Relaxed surfaces of La2InO2 (I4/mmm)

Miller indices refer to the conventional cell with roughly a = 4.1 Å, c = 14.2 Å. A slab's termination, or an adsorbate's site, needn't be the most stable one. Unless it was free, the lattice is the bulk crystal's, which may come from another functional.

A (112) slab (4 In, 8 La and 8 O atoms), relaxed in r2SCAN:
20
Lattice="5.8248 0 0 0 7.589 0 0 0 25.4813" pbc="T T F"
La 2.912 4.41 8.053
O 1.559 5.935 8.737
O 4.266 5.935 8.737
In 0 2.379 8.97
La 2.912 0.068 9.571
La 0 5.538 10.415
In 2.912 3.296 11.238
O 1.465 7.185 11.375
O 4.36 7.185 11.375
La 0 1.225 12.308
La 2.912 6.606 13.168
O 1.448 0.646 14.101
O 4.377 0.646 14.101
In 0 4.534 14.239
La 2.912 2.292 15.06
La 0 0.173 15.904
In 2.912 5.451 16.505
O 1.354 1.895 16.738
O 4.471 1.895 16.738
La 0 3.42 17.423

A (112) slab with H added as an adsorbate (1 H, 4 In, 8 La and 8 O atoms, net moment 1 μB), relaxed in r2SCAN with the first 14 atoms held:
21
Lattice="5.8248 0 0 0 7.589 0 0 0 25.4813" pbc="T T F"
La 2.912 4.411 6.803
O 1.559 5.936 7.487
O 4.266 5.936 7.487
In 0 2.38 7.72
La 2.912 0.069 8.321
La 0 5.539 9.165
In 2.912 3.296 9.988
O 1.465 7.185 10.125
O 4.36 7.185 10.125
La 0 1.225 11.058
La 2.912 6.605 11.917
O 1.448 0.645 12.851
O 4.377 0.645 12.851
In 0 4.534 12.989
La 2.912 2.225 13.861
La 5.823 0.126 14.649
H 2.913 6.995 14.675
In 2.908 5.261 15.302
O 1.343 1.833 15.525
O 4.481 1.833 15.525
La 0.001 3.356 16.222

A (112) slab with H added as an adsorbate (1 H, 4 In, 8 La and 8 O atoms, net moment 1 μB), relaxed in r2SCAN with the first 14 atoms held:
21
Lattice="5.8248 0 0 0 7.589 0 0 0 25.4813" pbc="T T F"
La 2.912 4.411 6.803
O 1.559 5.936 7.487
O 4.266 5.936 7.487
In 0 2.38 7.72
La 2.912 0.069 8.321
La 0 5.539 9.165
In 2.912 3.296 9.988
O 1.465 7.185 10.125
O 4.36 7.185 10.125
La 0 1.225 11.058
La 2.912 6.605 11.917
O 1.448 0.645 12.851
O 4.377 0.645 12.851
In 0 4.534 12.989
La 2.912 2.273 13.861
La 0.002 0.147 14.648
In 2.911 5.593 15.148
O 1.336 1.865 15.501
O 4.49 1.862 15.499
H 2.907 4.012 16.122
La 5.824 3.401 16.163

A (112) slab with H added as an adsorbate (1 H, 4 In, 8 La and 8 O atoms, net moment 1 μB), relaxed in r2SCAN with the first 14 atoms held:
21
Lattice="5.8248 0 0 0 7.589 0 0 0 25.4813" pbc="T T F"
La 2.912 4.411 6.803
O 1.559 5.936 7.487
O 4.266 5.936 7.487
In 0 2.38 7.72
La 2.912 0.069 8.321
La 0 5.539 9.165
In 2.912 3.296 9.988
O 1.465 7.185 10.125
O 4.36 7.185 10.125
La 0 1.225 11.058
La 2.912 6.605 11.917
O 1.448 0.645 12.851
O 4.377 0.645 12.851
In 0 4.534 12.989
La 2.953 2.285 13.824
La 0.04 0.172 14.686
In 3.265 5.427 15.227
O 1.422 1.892 15.504
O 4.535 1.909 15.486
La 0.068 3.455 16.16
H 4.921 5.894 16.249

A (112) slab with H added as an adsorbate (1 H, 4 In, 8 La and 8 O atoms, net moment 1 μB), relaxed in r2SCAN with the first 14 atoms held:
21
Lattice="5.8248 0 0 0 7.589 0 0 0 25.4813" pbc="T T F"
La 2.912 4.411 6.803
O 1.559 5.936 7.487
O 4.266 5.936 7.487
In 0 2.38 7.72
La 2.912 0.069 8.321
La 0 5.539 9.165
In 2.912 3.296 9.988
O 1.465 7.185 10.125
O 4.36 7.185 10.125
La 0 1.225 11.058
La 2.912 6.605 11.917
O 1.448 0.645 12.851
O 4.377 0.645 12.851
In 0 4.534 12.989
La 2.942 2.329 13.687
La 5.789 0.104 14.584
In 2.854 5.412 15.24
O 4.435 1.856 15.497
O 1.482 1.743 15.726
La 5.682 3.5 16.074
H 2.275 1.535 16.242
